Relaxed structures from a DFT study of randomly placed V atoms on Si sites in VSi2 (P6222); 3.2 per 100 lattice sites, or 5% of the Si sites

They can include metastable forms, forms that only their symmetry keeps from distorting, and reference structures, such as a clean host or a free molecule. Many lattices were held, and may come from another functional. Learned potentials proposed many of the starting structures, and made any amorphous part.

A periodic cell (120 Si and 69 V atoms), relaxed in PBEsol with the lattice free:
189
Lattice="-11.3091 3.9091 0.0016 2.2632 3.9078 -12.72 -6.7874 -11.7354 -6.3635" pbc="T T T"
V -10.177 -5.871 -18.013
V -5.675 -5.868 -18.035
Si -12.413 -4.552 -18.023
Si -7.898 -4.553 -18.024
Si -14.701 -3.222 -18.013
V -6.784 -7.824 -15.899
Si -9.052 -6.55 -15.898
Si -4.511 -6.52 -15.897
Si -11.305 -5.184 -15.901
Si -6.784 -5.194 -15.905
V -13.575 -3.93 -15.901
V -9.061 -3.912 -15.917
V -4.546 -3.921 -15.924
Si -11.329 -2.603 -15.921
Si -6.776 -2.639 -15.923
V -2.225 -2.481 -15.913
V -13.581 -1.357 -15.907
Si -9.049 -1.277 -15.919
Si -4.507 -1.313 -15.926
V -11.28 0.01 -15.911
Si -7.944 -8.467 -13.778
Si -10.162 -7.183 -13.782
Si -5.639 -7.186 -13.785
V -12.436 -5.865 -13.785
V -7.923 -5.874 -13.793
Si -14.733 -4.556 -13.78
Si -5.682 -4.551 -13.771
Si -10.207 -4.541 -13.787
Si -7.894 -3.289 -13.825
Si -3.359 -3.287 -13.833
Si -12.442 -3.225 -13.796
V -10.156 -1.961 -13.796
V -5.671 -1.962 -13.792
Si -3.393 -0.698 -13.79
Si -12.455 -0.632 -13.814
Si -7.936 -0.63 -13.817
Si -10.146 0.635 -13.763
Si -5.624 0.618 -13.774
Si -1.094 0.636 -13.755
V -3.386 1.942 -13.771
V -7.906 1.953 -13.774
Si -10.198 3.274 -13.754
Si -5.67 3.26 -13.764
Si -7.878 4.558 -13.752
V -3.408 -5.877 -13.735
V -12.417 1.958 -13.726
V -10.171 5.865 -13.744
Si -10.167 -8.455 -11.661
Si -5.644 -8.473 -11.663
Si -12.506 -7.206 -11.666
Si -7.948 -7.184 -11.668
V -14.718 -5.883 -11.683
V -10.193 -5.868 -11.671
V -5.661 -5.876 -11.666
Si -12.418 -4.547 -11.675
Si -7.887 -4.544 -11.674
Si -3.369 -4.536 -11.676
Si -5.682 -3.274 -11.659
Si -10.189 -3.234 -11.667
V -12.46 -1.965 -11.668
V -7.913 -1.964 -11.738
V -3.375 -1.962 -11.665
Si -10.149 -0.651 -11.661
Si -5.641 -0.693 -11.656
Si -12.467 0.611 -11.673
Si -7.939 0.621 -11.661
Si -3.415 0.617 -11.657
V -5.644 1.938 -11.657
V -10.171 1.953 -11.66
Si -7.887 3.267 -11.661
Si -14.73 -3.284 -11.647
Si -1.106 -0.646 -11.629
V -1.129 1.954 -11.644
Si -3.37 3.256 -11.647
Si 1.162 3.281 -11.645
Si -5.672 4.547 -11.647
Si -1.155 4.549 -11.649
Si -10.193 4.551 -11.642
V -7.91 5.874 -11.637
V -6.793 -7.81 -9.555
Si -13.594 -6.567 -9.563
Si -9.053 -6.545 -9.552
Si -4.538 -6.541 -9.554
Si -6.787 -5.134 -9.562
V -13.574 -3.92 -9.55
V -4.509 -3.899 -9.563
V -11.315 -0.023 -9.575
Si -9.057 1.199 -9.563
Si -6.778 2.634 -9.558
V -9.039 3.895 -9.553
Si -6.792 -10.465 -9.541
Si -9.054 -9.1 -9.546
V -11.311 -7.823 -9.543
Si -15.845 -5.195 -9.548
Si -11.327 -5.187 -9.549
V -9.084 -3.948 -9.544
Si -11.321 -2.625 -9.537
Si -2.255 -2.645 -9.549
V -6.761 -2.463 -9.527
V -9.047 -1.472 -9.542
Si -13.577 -1.284 -9.543
Si -4.501 -1.295 -9.516
V -6.747 0.027 -9.53
V -2.258 -0.003 -9.534
Si -4.508 1.266 -9.529
Si 0.004 1.272 -9.537
Si -11.286 2.621 -9.546
Si -2.261 2.628 -9.53
V -4.52 3.91 -9.533
Si -6.785 5.183 -9.526
Si -9.052 6.549 -9.534
Si -5.69 -4.504 -7.471
V -7.902 1.931 -7.479
V -12.427 1.954 -7.462
V -10.183 -9.779 -7.419
V -5.66 -9.78 -7.436
Si -12.47 -8.468 -7.428
Si -7.941 -8.462 -7.436
Si -14.679 -7.19 -7.428
Si -10.161 -7.179 -7.427
Si -5.634 -7.193 -7.443
V -12.455 -5.872 -7.435
V -7.918 -5.864 -7.444
V -3.411 -5.867 -7.446
Si -10.221 -4.557 -7.406
Si -14.742 -4.538 -7.437
Si -12.434 -3.278 -7.441
Si -3.334 -3.273 -7.393
Si -7.932 -3.213 -7.449
V -10.204 -1.974 -7.371
V -5.606 -1.951 -7.354
Si -7.906 -0.7 -7.447
Si -12.458 -0.644 -7.43
Si -3.392 -0.637 -7.406
Si -10.186 0.592 -7.448
Si -5.608 0.633 -7.393
Si -1.091 0.627 -7.412
V -3.384 1.956 -7.413
V 1.121 1.964 -7.43
Si -10.15 3.255 -7.424
Si -5.697 3.262 -7.407
Si -7.901 4.535 -7.421
V -14.691 -5.868 -5.356
V -5.673 -5.855 -5.378
Si -5.633 -8.447 -5.3
Si -12.466 -7.183 -5.309
Si -7.945 -7.175 -5.334
V -10.179 -5.871 -5.301
Si -12.418 -4.553 -5.328
Si -3.392 -4.602 -5.301
Si -7.891 -4.538 -5.325
Si -14.734 -3.288 -5.294
Si -10.195 -3.275 -5.277
Si -5.687 -3.28 -5.292
V -12.413 -1.958 -5.335
V -3.388 -1.958 -5.261
V -7.924 -1.946 -5.272
Si -1.124 -0.679 -5.297
Si -10.179 -0.63 -5.274
Si -5.633 -0.639 -5.265
V -12.415 0.649 -5.274
Si -7.934 0.637 -5.32
Si -3.413 0.645 -5.285
V -10.197 1.934 -5.301
V -1.129 1.941 -5.295
V -5.67 1.95 -5.273
V -8.021 3.186 -5.302
Si -10.19 4.536 -5.291
V -9.028 -3.92 -3.187
V -4.524 -3.89 -3.168
Si -11.302 -2.631 -3.169
Si -6.791 -2.644 -3.168
Si -13.548 -1.278 -3.178
Si -9.042 -1.269 -3.165
Si -4.522 -1.279 -3.152
V -6.783 -0.016 -3.155
V -2.27 0.019 -3.16
Si -9.022 1.314 -3.171
Si -4.533 1.28 -3.161
Si -11.332 2.597 -3.157
Si -6.801 2.626 -3.172
Si -2.249 -2.614 -3.143
V -11.302 -0.009 -3.114
V -9.063 3.914 -3.135
Si -1.108 0.641 -1.051
Si -3.41 -0.639 -1.039
Si -5.633 0.632 -1.041
V -7.915 1.954 -1.036
Si -10.205 3.276 -1.028

A periodic cell (120 Si and 69 V atoms), relaxed in PBEsol with the lattice free:
189
Lattice="-2.2596 3.9069 12.7289 11.3014 -3.9098 6.3661 6.7848 11.7353 -0.0034" pbc="T T T"
Si 1.101 0.61 1.093
V 3.383 1.957 1.063
Si 3.36 4.545 1.078
V 5.64 5.877 1.056
Si 5.638 8.503 1.058
Si 4.529 -1.29 3.172
V 2.268 -0.02 3.204
Si 0.004 1.23 3.217
Si 4.515 1.276 3.183
Si 2.25 2.627 3.191
Si 6.788 2.635 3.183
V 4.52 3.912 3.183
V 9.045 3.924 3.179
Si 2.263 5.184 3.211
Si 6.779 5.192 3.168
Si 9.048 6.549 3.175
Si 4.51 6.552 3.175
V 6.783 7.817 3.174
Si 4.521 9.127 3.201
Si 9.039 9.118 3.166
V 6.78 10.31 3.172
V 7.916 -1.964 5.268
V 10.286 -0.731 5.291
Si 5.637 -0.632 5.276
Si 3.417 0.637 5.311
Si 7.983 0.607 5.305
V 10.189 1.942 5.311
V 1.137 1.959 5.32
V 5.665 1.953 5.294
Si 3.373 3.27 5.303
Si 7.896 3.271 5.307
Si 5.684 4.544 5.283
Si 10.233 4.521 5.306
Si 1.152 4.552 5.316
V 3.396 5.868 5.304
V 7.922 5.866 5.285
Si 5.623 7.187 5.292
Si 10.143 7.177 5.303
Si 14.682 7.172 5.314
Si 12.473 8.426 5.259
Si 3.416 8.464 5.31
Si 7.919 8.496 5.3
V 5.637 9.787 5.349
V 10.195 9.774 5.3
Si 7.89 11.082 5.302
Si 5.687 12.362 5.31
V 12.543 3.201 5.35
V 12.441 5.843 5.381
Si 7.93 -0.697 7.417
Si 12.412 -0.642 7.437
Si 5.617 0.642 7.401
Si 10.148 0.617 7.434
V 7.906 1.943 7.427
V 3.385 1.955 7.423
Si 1.149 3.273 7.433
Si 5.679 3.29 7.431
Si 10.216 3.263 7.418
Si 14.669 3.283 7.423
Si 3.364 4.553 7.422
Si 7.887 4.558 7.418
V 1.127 5.866 7.43
V 5.633 5.862 7.374
V 10.178 5.872 7.423
V 14.678 5.868 7.444
Si 7.911 7.145 7.424
Si 3.406 7.182 7.427
Si 16.974 7.173 7.425
Si 5.623 8.459 7.429
Si 10.139 8.459 7.413
Si 14.679 8.458 7.407
V 3.395 9.775 7.432
V 7.909 9.773 7.438
V 12.416 9.777 7.354
Si 5.681 11.1 7.444
Si 10.19 11.092 7.418
Si 7.888 12.367 7.422
V 5.657 13.694 7.436
V 10.176 -1.966 7.477
V 12.432 1.95 7.503
Si 12.418 4.55 7.467
Si 12.464 7.215 7.46
V 6.781 0.029 9.536
Si 4.519 1.277 9.533
Si 9.046 1.276 9.544
Si 2.264 2.635 9.546
Si 6.78 2.682 9.54
V -0.007 3.915 9.543
V 9.047 3.926 9.524
Si 2.256 5.194 9.548
V 6.78 5.338 9.544
Si 4.525 6.522 9.537
V 15.828 7.827 9.539
Si 4.513 9.094 9.548
Si 9.045 9.098 9.541
V 13.577 9.265 9.515
Si 11.312 10.44 9.514
Si 6.781 10.456 9.55
V 9.05 11.733 9.543
Si 6.786 13.018 9.542
Si 9.046 -1.282 9.584
V 11.296 -0.011 9.574
Si 11.295 2.648 9.577
V 4.518 3.924 9.561
V 13.57 3.923 9.573
Si 11.306 5.198 9.55
Si 9.036 6.53 9.558
Si 13.566 6.606 9.565
V 2.26 7.817 9.551
V 6.779 7.831 9.551
V 11.29 7.834 9.556
V 4.515 11.734 9.552
Si 7.886 3.288 11.645
Si 12.469 8.466 11.632
V 10.161 9.783 11.647
Si 12.432 11.054 11.633
Si 5.677 12.364 11.646
Si 10.151 -0.638 11.694
Si 7.944 0.64 11.675
V 5.654 1.943 11.658
V 10.167 1.957 11.672
Si -1.16 3.275 11.654
Si 3.369 3.271 11.672
Si 12.409 3.276 11.686
Si 1.146 4.548 11.668
Si 5.676 4.556 11.668
Si 10.194 4.563 11.668
V 3.37 5.869 11.677
V 7.926 5.868 11.71
V 12.435 5.858 11.662
Si 5.646 7.138 11.669
Si 1.091 7.192 11.672
Si 10.154 7.195 11.673
Si 14.668 7.193 11.668
Si 3.415 8.459 11.668
Si 7.938 8.46 11.677
V 5.647 9.769 11.663
V 14.717 9.767 11.703
Si 3.359 11.104 11.666
Si 7.892 11.088 11.656
Si 10.21 12.368 11.66
V 7.916 13.686 11.654
V 12.442 9.772 13.75
V 5.672 13.684 13.731
Si 7.936 -0.642 13.798
Si 5.625 0.608 13.784
Si 10.142 0.65 13.8
V 3.4 1.962 13.778
V 7.904 1.953 13.772
Si 1.154 3.261 13.784
Si 5.682 3.27 13.779
Si 10.193 3.276 13.771
Si 3.367 4.55 13.789
Si 7.874 4.542 13.784
Si 12.408 4.561 13.797
V 5.651 5.862 13.804
V 10.171 5.876 13.78
Si 3.408 7.182 13.793
Si 7.946 7.185 13.815
Si 12.468 7.187 13.751
Si 5.629 8.452 13.781
Si 10.16 8.508 13.779
Si 14.678 8.455 13.799
V 7.893 9.774 13.777
Si 5.673 11.087 13.771
Si 10.192 11.086 13.77
Si 7.893 12.366 13.767
Si 9.01 1.323 15.913
Si 6.78 2.624 15.899
Si 11.303 2.648 15.9
V 4.523 3.905 15.903
V 9.047 3.913 15.858
Si 6.798 5.171 15.922
Si 11.279 5.236 15.915
Si 9.055 6.555 15.923
Si 13.566 6.554 15.9
V 11.314 7.836 15.86
Si 9.065 9.105 15.937
Si 13.552 9.123 15.896
V 11.297 10.366 15.908
Si 15.823 10.464 15.907
V 9.035 11.716 15.88
V 13.559 11.707 15.916
Si 11.31 12.983 15.877
V 10.18 1.957 18.036
Si 10.147 4.576 18.044
V 12.433 5.863 18.035
Si 12.416 8.509 18.014
V 14.706 9.781 18.023
Si 7.924 0.638 18.062

A periodic cell (120 Si and 69 V atoms), relaxed in PBEsol with the lattice free:
189
Lattice="-4.5201 0.0006 12.7285 11.2805 -3.9135 6.3572 6.7707 11.7427 -0.0028" pbc="T T T"
Si 1.156 0.648 1.065
V 3.395 1.968 1.117
Si 3.372 4.552 1.074
V 5.642 5.853 1.125
Si 5.625 8.466 1.073
V 7.898 9.794 1.09
Si 4.512 -1.274 3.175
V 2.253 0.001 3.203
Si -0.025 1.323 3.186
Si 4.518 1.275 3.203
Si 2.257 2.644 3.193
Si 6.771 2.635 3.204
V 4.512 3.917 3.204
V 9.018 3.928 3.243
Si 2.255 5.201 3.184
Si 6.767 5.193 3.216
Si 4.502 6.56 3.204
Si 9.012 6.555 3.2
V 6.764 7.837 3.202
V 11.271 7.854 3.19
Si 4.51 9.104 3.18
Si 9.019 9.113 3.193
Si 6.766 10.48 3.195
V 7.896 -1.954 5.292
Si 1.097 -0.637 5.314
Si 5.628 -0.638 5.294
Si 10.132 -0.639 5.283
Si -1.126 0.647 5.308
Si 3.405 0.641 5.311
Si 7.928 0.644 5.282
V 1.135 1.951 5.309
V 5.641 1.957 5.309
V 10.161 1.96 5.297
Si 3.354 3.284 5.311
Si 7.874 3.275 5.326
Si 12.392 3.276 5.302
Si 1.122 4.561 5.292
Si 5.656 4.555 5.317
Si 10.2 4.553 5.304
V 3.373 5.866 5.311
V 7.898 5.873 5.318
V 12.421 5.864 5.312
Si 5.609 7.192 5.311
Si 10.129 7.192 5.301
Si 14.638 7.169 5.306
Si 3.391 8.466 5.293
Si 7.912 8.469 5.309
Si 12.433 8.467 5.297
V 5.633 9.791 5.297
V 10.155 9.788 5.302
V 5.64 -1.955 7.409
V 10.158 -1.956 7.399
Si 3.394 -0.638 7.417
Si 7.923 -0.637 7.407
Si 12.44 -0.631 7.412
Si 1.088 0.637 7.448
Si 5.613 0.642 7.411
Si 10.127 0.642 7.393
V 3.367 1.964 7.421
V 7.892 1.953 7.417
V 12.413 1.955 7.413
Si 1.096 3.28 7.42
Si 5.65 3.276 7.421
Si 10.173 3.275 7.417
Si 14.709 3.267 7.409
Si 12.392 4.549 7.419
Si 3.342 4.555 7.431
Si 7.871 4.554 7.421
V 1.121 5.901 7.419
V 5.638 5.873 7.419
V 10.149 5.871 7.409
V 14.665 5.87 7.422
Si 3.398 7.193 7.403
Si 7.912 7.19 7.424
Si 12.432 7.19 7.407
Si 16.961 7.199 7.431
Si 5.612 8.474 7.419
Si 10.13 8.47 7.413
Si 14.655 8.47 7.399
V 3.368 9.779 7.422
V 7.893 9.788 7.42
Si 5.66 11.1 7.41
V -1.146 1.937 7.461
Si 6.765 -2.642 9.521
Si 4.508 -1.28 9.523
Si 9.028 -1.282 9.52
V -2.263 -0.002 9.499
V 2.254 -0.006 9.543
V 6.758 0.006 9.521
V 11.284 0.013 9.486
Si 4.499 1.289 9.519
Si 9.036 1.261 9.541
Si 11.281 2.631 9.526
Si 2.251 2.662 9.542
Si 6.776 2.652 9.531
V 0.001 3.918 9.547
V 4.507 3.922 9.536
V 9.02 3.912 9.52
V 13.534 3.918 9.533
Si 6.761 5.188 9.537
Si 11.266 5.186 9.518
Si 4.516 6.559 9.525
Si 9.031 6.555 9.521
Si 13.533 6.554 9.518
V 2.266 7.832 9.503
V 6.769 7.835 9.534
V 11.28 7.83 9.514
V 15.785 7.814 9.523
Si 4.509 9.113 9.542
Si 9.021 9.112 9.532
Si -0.003 1.286 9.574
Si 2.229 5.243 9.551
Si 6.751 10.481 9.561
V 7.91 -1.968 11.627
V 3.358 -1.935 11.646
Si 5.615 -0.637 11.634
Si 3.398 0.634 11.646
Si 7.949 0.606 11.636
V 5.655 1.937 11.604
Si 12.371 3.279 11.648
V 7.902 5.891 11.604
V 12.404 5.865 11.599
Si 5.623 7.208 11.649
Si 10.175 7.197 11.649
Si 12.424 8.469 11.641
V 10.244 -0.716 11.656
Si 1.059 -0.61 11.668
V -1.25 0.711 11.673
V 10.171 1.935 11.663
V 1.126 1.982 11.661
Si -1.134 3.262 11.691
Si 3.414 3.278 11.674
Si 7.874 3.258 11.668
Si 10.113 4.546 11.653
Si 1.146 4.563 11.694
Si 5.693 4.556 11.695
V 3.395 5.879 11.659
V 1.258 7.103 11.687
Si 14.616 7.181 11.66
Si 3.391 8.484 11.662
Si 7.926 8.476 11.662
V 5.616 9.793 11.694
Si 3.369 11.101 11.653
V 5.626 -1.949 13.749
Si 7.833 -3.297 13.757
Si 7.937 -0.651 13.76
Si -1.124 -0.632 13.8
Si 3.401 -0.641 13.775
Si 1.073 0.645 13.776
Si 5.633 0.644 13.758
Si 10.133 0.639 13.784
V 3.359 1.944 13.784
V 7.893 1.934 13.773
V 5.512 3.195 13.786
Si 1.145 3.28 13.813
Si 10.146 3.283 13.809
Si 3.374 4.553 13.826
V 7.926 4.588 13.773
Si 12.379 4.582 13.751
V 5.618 5.891 13.795
V 10.143 5.875 13.778
V 12.303 7.132 13.771
Si 3.354 7.187 13.795
Si 7.899 7.163 13.774
Si 5.603 8.465 13.796
Si 10.145 8.473 13.79
V 7.906 9.777 13.781
Si 6.736 -2.663 15.865
Si 4.503 -1.273 15.897
Si 9.042 -1.309 15.923
V 2.256 0.003 15.898
V 6.778 -0.018 15.911
Si 4.549 1.324 15.889
Si 9.032 1.266 15.904
Si 6.781 2.654 15.874
Si 11.291 2.651 15.915
Si 6.757 5.196 15.891
Si 11.318 5.224 15.923
Si 8.987 6.507 15.908
Si 13.529 6.544 15.893
Si 9.018 9.102 15.904
V 9.034 3.913 15.965
V 11.262 7.836 15.952
Si 5.662 -3.284 18.033
V 7.876 -1.949 18.021
Si 7.925 0.647 18.025
V 10.166 1.942 18.018
Si 10.238 4.528 18.043
V 12.431 5.873 18.062
